Relaxed point defects in BaMg2P2 (P-3m1)

Each is one defect in a periodic cell, named by the atoms that it adds and removes. Nearby atoms may have rearranged, and its site needn't be the most stable one. Unless it was free, the lattice is the bulk crystal's, which may come from another functional.

Mg in place of one P atom (Ba10Mg21P19, charge +4, atomic moments summing to 0.2 μB), loosely relaxed in r2SCAN+rVV10:
50
Lattice="-6.533 -3.7718 -7.5792 -10.8884 3.7718 0 4.3553 7.5437 -7.5792" pbc="T T T"
P -8.623 5.039 -13.057
P -13.039 5.158 -12.964
P -4.227 5.016 -12.891
Mg -4.492 2.368 -12.322
Mg -10.709 6.194 -12.322
Mg -6.557 6.404 -12.261
Mg -2.175 3.714 -11.455
Mg -10.871 1.302 -10.409
Mg -6.589 1.277 -10.427
Mg -13.051 4.847 -10.366
Mg -4.762 4.909 -10.435
Mg -8.683 5.023 -10.42
Mg 0.363 4.955 -10.423
Mg -6.537 8.849 -10.409
P -6.533 -1.197 -9.656
P -8.703 2.561 -9.662
P -4.246 2.556 -9.74
P -10.995 6.355 -9.735
P -13.067 2.472 -9.629
P -6.595 6.352 -9.628
P 2.212 6.357 -9.625
Ba -4.353 0.044 -7.564
Ba -8.7 0.083 -7.573
Ba -13.065 0.044 -7.536
Ba -10.884 3.813 -7.543
Ba -6.551 3.798 -7.499
Ba -2.2 3.755 -7.477
Ba -8.741 7.548 -7.523
Ba -4.378 7.595 -7.526
Ba 0.067 7.619 -7.514
P -2.18 1.299 -5.45
P -0.054 5.041 -5.488
P -4.347 5.092 -5.46
P -10.911 1.311 -5.441
P -6.536 1.364 -5.402
P -8.707 5.086 -5.443
P -4.489 -2.507 -5.301
Mg -6.54 -1.018 -4.704
Mg 0.013 2.533 -4.687
Mg -13.026 2.615 -4.681
Mg -8.788 2.591 -4.699
Mg -4.293 2.582 -4.693
Mg -6.532 6.267 -4.665
Mg -2.186 6.318 -4.696
Mg -6.536 1.734 -2.911
Mg -2.169 1.329 -2.835
Mg -8.725 5.073 -2.837
P -8.742 2.544 -2.064
P -4.335 2.559 -2.054
Ba 0.032 0.061 -0.061

Mg in place of one P atom (Ba10Mg21P19, charge -2, atomic moments summing to 0.3 μB), relaxed in r2SCAN+rVV10:
50
Lattice="-6.533 -3.7718 -7.5792 -10.8884 3.7718 0 4.3553 7.5437 -7.5792" pbc="T T T"
P -8.711 5.021 -13.031
P -4.36 5.047 -13.027
Mg -4.378 2.5 -12.294
Mg -10.897 6.256 -12.304
Mg -6.555 6.291 -12.298
Mg -6.508 8.81 -10.46
Mg -6.566 1.205 -10.442
Mg -10.861 1.272 -10.448
Mg -4.509 4.933 -10.396
Mg 0.117 4.919 -10.419
Mg -13.094 4.995 -10.448
Mg -8.739 4.991 -10.446
P -4.419 2.399 -9.699
P -13.073 2.487 -9.695
P -8.696 2.501 -9.688
P -10.896 6.17 -9.714
P -6.645 6.308 -9.707
P 2.263 6.288 -9.716
Mg -2.188 6.274 -9.466
Ba -13.062 -0.106 -7.618
Ba -8.693 -0.006 -7.575
Ba -4.346 -0.023 -7.589
Ba -2.187 3.664 -7.597
Ba -10.886 3.75 -7.604
Ba -6.483 3.815 -7.598
Ba -8.769 7.568 -7.613
Ba -4.441 7.583 -7.566
Ba 0.079 7.56 -7.583
Ba -6.532 11.304 -7.585
P -15.207 1.227 -5.493
P -10.871 1.245 -5.497
P -2.161 1.222 -5.468
P -6.505 1.278 -5.484
P -8.709 5.037 -5.495
P -4.354 5.035 -5.452
P -0.004 5.008 -5.451
P -6.565 8.806 -5.468
Mg -2.164 6.278 -4.766
Mg -6.495 -1.267 -4.736
Mg -13.042 2.492 -4.742
Mg -8.699 2.523 -4.743
Mg -4.32 2.526 -4.729
Mg 0.002 2.505 -4.732
Mg -6.532 6.277 -4.732
Mg -2.158 1.24 -2.873
Mg -8.732 5.04 -2.872
Mg -6.515 1.411 -2.816
P -8.749 2.586 -2.157
P -0.01 2.492 -2.117
P -4.266 2.577 -2.133

One interstitial Mg atom (Ba19Mg39P38, charge +2), relaxed in r2SCAN+rVV10:
96
Lattice="10.8884 -3.7718 -7.5792 -2.1777 11.3155 -7.5792 13.066 0 7.5792" pbc="T T T"
P 8.71 5.13 -12.97
Mg 11.042 6.194 -12.355
Mg 8.71 7.545 -11.368
Mg 13.094 5.015 -10.453
Mg 8.711 4.847 -10.386
Mg 6.378 8.895 -10.381
P 6.627 6.337 -9.77
P 10.801 6.341 -9.771
P 8.71 2.451 -9.662
P 13.055 2.523 -9.689
P 15.23 6.288 -9.687
Ba 8.705 -0.014 -7.588
Ba 13.073 0.009 -7.602
Ba 6.525 3.764 -7.554
Ba 10.892 3.789 -7.568
Ba 15.231 3.758 -7.59
Ba 4.364 7.527 -7.569
Ba 13.077 7.549 -7.555
Ba 17.41 7.541 -7.601
Ba 8.713 7.548 -7.517
P 15.233 1.244 -5.471
P 6.543 1.251 -5.466
P 10.887 1.323 -5.494
P 4.358 5.025 -5.474
P 8.708 5.034 -5.472
P 13.062 5.036 -5.473
P 17.364 4.996 -5.494
P 2.232 8.77 -5.495
P 6.534 8.806 -5.473
P 10.894 8.805 -5.473
P 15.255 8.801 -5.47
P 8.796 -2.567 -5.386
P 12.971 -2.563 -5.386
Mg 10.887 -1.073 -4.771
Mg 19.441 6.19 -4.776
Mg 6.504 -1.241 -4.703
Mg 15.27 -1.238 -4.705
Mg 4.349 2.512 -4.715
Mg 8.698 2.528 -4.715
Mg 13.082 2.527 -4.719
Mg 17.418 2.491 -4.722
Mg 21.774 2.479 -4.709
Mg 2.178 6.261 -4.721
Mg 6.532 6.285 -4.709
Mg 10.891 6.287 -4.71
Mg 15.225 6.29 -4.719
Mg 4.373 10.068 -4.72
Mg 8.711 10.062 -4.712
Mg 17.439 -2.516 -2.86
Mg 19.582 1.247 -2.859
Mg 2.178 1.261 -2.868
Mg 6.532 1.284 -2.855
Mg 10.891 1.294 -2.869
Mg 15.247 1.283 -2.856
Mg 0.011 5.018 -2.862
Mg 4.36 5.034 -2.862
Mg 8.717 5.029 -2.859
Mg 13.064 5.024 -2.859
Mg 17.394 5.012 -2.873
Mg 6.529 8.796 -2.861
Mg 10.888 8.799 -2.865
Mg 15.225 8.793 -2.857
Mg 13.223 -2.417 -2.801
P 10.889 -1.357 -2.186
P 19.602 -1.262 -2.105
P 6.478 -1.225 -2.082
P 15.3 -1.222 -2.084
P 0.002 2.513 -2.105
P 4.352 2.522 -2.104
P 8.72 2.504 -2.105
P 13.063 2.503 -2.107
P 17.431 2.53 -2.106
P 6.537 6.285 -2.106
P 10.894 6.287 -2.103
P 15.255 6.284 -2.106
P 8.705 10.056 -2.104
P 13.064 10.056 -2.104
Ba 4.346 0.018 -0.008
Ba 8.706 0.016 0.024
Ba 13.072 0.014 0.027
Ba 17.433 0.016 0.012
Ba 6.536 3.776 -0.005
Ba 10.888 3.773 0.001
Ba 15.241 3.77 0.006
Ba 8.704 7.532 -0.026
Ba 13.07 7.529 -0.022
P 6.521 1.261 2.107
P 10.883 1.259 2.105
P 15.239 1.261 2.107
P 8.714 5.043 2.108
P 13.057 5.042 2.107
Mg 15.246 -1.25 2.863
Mg 8.712 2.522 2.86
Mg 13.06 2.517 2.861
Mg 10.886 1.259 4.712
Ba 13.063 -0.002 7.52

P in place of one Mg atom (Ba19Mg37P39, charge +3), relaxed in r2SCAN+rVV10:
95
Lattice="10.8884 -3.7718 -7.5792 -2.1777 11.3155 -7.5792 13.066 0 7.5792" pbc="T T T"
Mg 10.812 6.222 -12.241
Mg 8.702 5.007 -10.409
Mg 13.089 5.049 -10.429
Mg 6.44 8.762 -10.354
P 8.711 2.514 -9.679
P 13.07 2.532 -9.685
P 6.535 6.299 -9.667
P 10.89 6.275 -9.656
P 15.271 6.297 -9.69
Ba 8.677 0.019 -7.674
Ba 13.09 0.028 -7.671
Ba 6.517 3.772 -7.576
Ba 10.899 3.756 -7.612
Ba 15.274 3.782 -7.592
Ba 17.431 7.542 -7.636
Ba 4.318 7.541 -7.548
Ba 8.71 7.495 -7.541
Ba 13.109 7.523 -7.548
P 6.517 1.267 -5.47
P 15.259 1.279 -5.475
P 4.343 5.047 -5.472
P 8.743 4.97 -5.486
P 13.058 4.968 -5.477
P 21.774 5.032 -5.466
P 17.47 5.097 -5.473
P 6.537 8.803 -5.503
P 10.904 8.792 -5.505
P 15.321 8.799 -5.473
P 2.132 8.873 -5.46
P 9.016 -2.326 -5.339
P 12.752 -2.331 -5.338
P 10.884 0.907 -5.348
P 10.884 -1.253 -4.663
Mg 6.513 -1.16 -4.668
Mg 15.252 -1.15 -4.674
Mg 4.329 2.534 -4.725
Mg 8.623 2.48 -4.677
Mg 13.158 2.485 -4.671
Mg 21.773 2.509 -4.719
Mg 17.448 2.553 -4.717
Mg 19.671 6.24 -4.668
Mg 2.157 6.31 -4.716
Mg 6.536 6.268 -4.726
Mg 10.905 6.261 -4.725
Mg 15.263 6.272 -4.714
Mg 4.346 10.07 -4.723
Mg 8.718 10.059 -4.738
Mg 17.416 -2.517 -2.865
Mg 2.167 1.257 -2.89
Mg 19.586 1.269 -2.876
Mg 0.003 5.038 -2.88
Mg 8.727 5.042 -2.863
Mg 13.064 5.035 -2.859
Mg 4.365 5.053 -2.875
Mg 17.415 5.05 -2.852
Mg 6.548 8.797 -2.884
Mg 10.895 8.788 -2.89
Mg 15.244 8.78 -2.861
Mg 13.153 -2.566 -2.778
Mg 6.505 1.288 -2.838
Mg 15.276 1.285 -2.836
Mg 10.891 1.365 -2.787
P 10.887 -1.255 -2.43
P 15.244 -1.255 -2.099
P 19.592 -1.257 -2.125
P 6.517 -1.239 -2.084
P -0.006 2.517 -2.115
P 4.341 2.523 -2.11
P 8.708 2.516 -2.103
P 13.07 2.512 -2.098
P 17.428 2.533 -2.111
P 6.548 6.29 -2.127
P 10.895 6.289 -2.123
P 15.239 6.286 -2.112
P 8.719 10.064 -2.13
P 13.072 10.059 -2.125
Ba 10.884 11.277 -0.096
Ba 4.329 0.007 -0.038
Ba 8.662 0.031 0.034
Ba 13.099 0.024 0.027
Ba 17.425 0.011 -0.007
Ba 6.531 3.805 -0.009
Ba 10.889 3.809 0.019
Ba 15.244 3.79 0.006
Ba 8.717 7.548 -0.02
Ba 13.06 7.541 -0.013
P 6.459 1.272 2.093
P 10.869 1.258 2.073
P 15.234 1.256 2.088
P 8.705 5.045 2.102
P 13.063 5.044 2.106
Mg 15.271 -1.256 2.847
Mg 8.686 2.536 2.847
Mg 13.057 2.527 2.845
Mg 10.88 1.26 4.68

One Mg vacancy (Ba19Mg37P38, charge -2), relaxed in r2SCAN+rVV10:
94
Lattice="10.8884 -3.7718 -7.5792 -2.1777 11.3155 -7.5792 13.066 0 7.5792" pbc="T T T"
Mg 10.944 6.29 -12.295
Mg 6.704 8.894 -10.561
Mg 8.713 5.037 -10.43
Mg 13.047 5.014 -10.424
P 8.713 2.504 -9.662
P 13.06 2.499 -9.66
P 6.542 6.288 -9.684
P 10.876 6.31 -9.698
P 15.217 6.274 -9.665
Ba 6.548 3.77 -7.557
Ba 10.877 3.806 -7.571
Ba 4.396 7.549 -7.593
Ba 17.384 7.524 -7.558
Ba 8.707 7.551 -7.572
Ba 13.022 7.567 -7.593
Ba 15.216 3.757 -7.548
Ba 10.887 -3.701 -7.407
Ba 8.776 -0.036 -7.413
Ba 13.002 -0.041 -7.412
P 8.565 -2.603 -5.512
P 13.214 -2.601 -5.515
P 10.885 1.421 -5.506
P 2.207 8.754 -5.457
P 15.237 1.247 -5.442
P 6.532 1.257 -5.448
P 4.357 5.017 -5.446
P 17.386 4.985 -5.444
P 21.775 5.019 -5.449
P 8.685 5.07 -5.432
P 13.067 5.074 -5.447
P 6.523 8.801 -5.425
P 10.874 8.808 -5.423
P 15.19 8.804 -5.449
Mg 6.512 -1.311 -4.712
Mg 15.266 -1.315 -4.703
Mg 4.364 2.504 -4.684
Mg 17.411 2.486 -4.692
Mg 21.78 2.505 -4.692
Mg 8.741 2.556 -4.703
Mg 13.028 2.556 -4.705
Mg 2.187 6.264 -4.694
Mg 6.517 6.295 -4.685
Mg 10.877 6.302 -4.684
Mg 15.233 6.298 -4.699
Mg 19.542 6.287 -4.708
Mg 4.353 10.049 -4.691
Mg 8.702 10.058 -4.686
Mg 12.901 -2.419 -2.983
Mg 10.888 1.067 -2.974
Mg 17.422 -2.509 -2.829
Mg 6.549 1.243 -2.847
Mg 15.229 1.244 -2.844
Mg 19.617 1.244 -2.818
Mg 2.179 1.261 -2.805
Mg -0.002 5.016 -2.814
Mg 4.339 5.011 -2.817
Mg 8.699 5.022 -2.829
Mg 13.068 5.026 -2.836
Mg 17.429 5.018 -2.839
Mg 6.525 8.803 -2.822
Mg 10.882 8.818 -2.809
Mg 15.244 8.814 -2.838
P 6.567 -1.273 -2.114
P 15.23 -1.258 -2.097
P 19.606 -1.26 -2.065
P 0.004 2.509 -2.075
P 4.359 2.509 -2.076
P 8.72 2.5 -2.096
P 13.06 2.504 -2.099
P 17.426 2.504 -2.079
P 6.522 6.282 -2.069
P 10.885 6.282 -2.071
P 15.249 6.285 -2.082
P 8.706 10.054 -2.067
P 13.061 10.057 -2.068
P 10.894 -1.257 -1.894
Ba 4.395 -0.02 0.01
Ba 8.723 -0.01 0.013
Ba 13.065 -0.003 0.015
Ba 17.416 -0.01 0.027
Ba 10.892 3.73 -0.002
Ba 6.527 3.752 0.027
Ba 15.24 3.758 0.021
Ba 8.71 7.546 0.039
Ba 13.065 7.546 0.033
P 6.579 1.25 2.147
P 8.715 5.017 2.137
P 13.067 5.017 2.134
P 10.899 1.258 2.157
P 15.247 1.26 2.151
Mg 15.221 -1.257 2.899
Mg 8.732 2.503 2.902
Mg 13.068 2.506 2.899
Mg 10.898 1.256 4.776
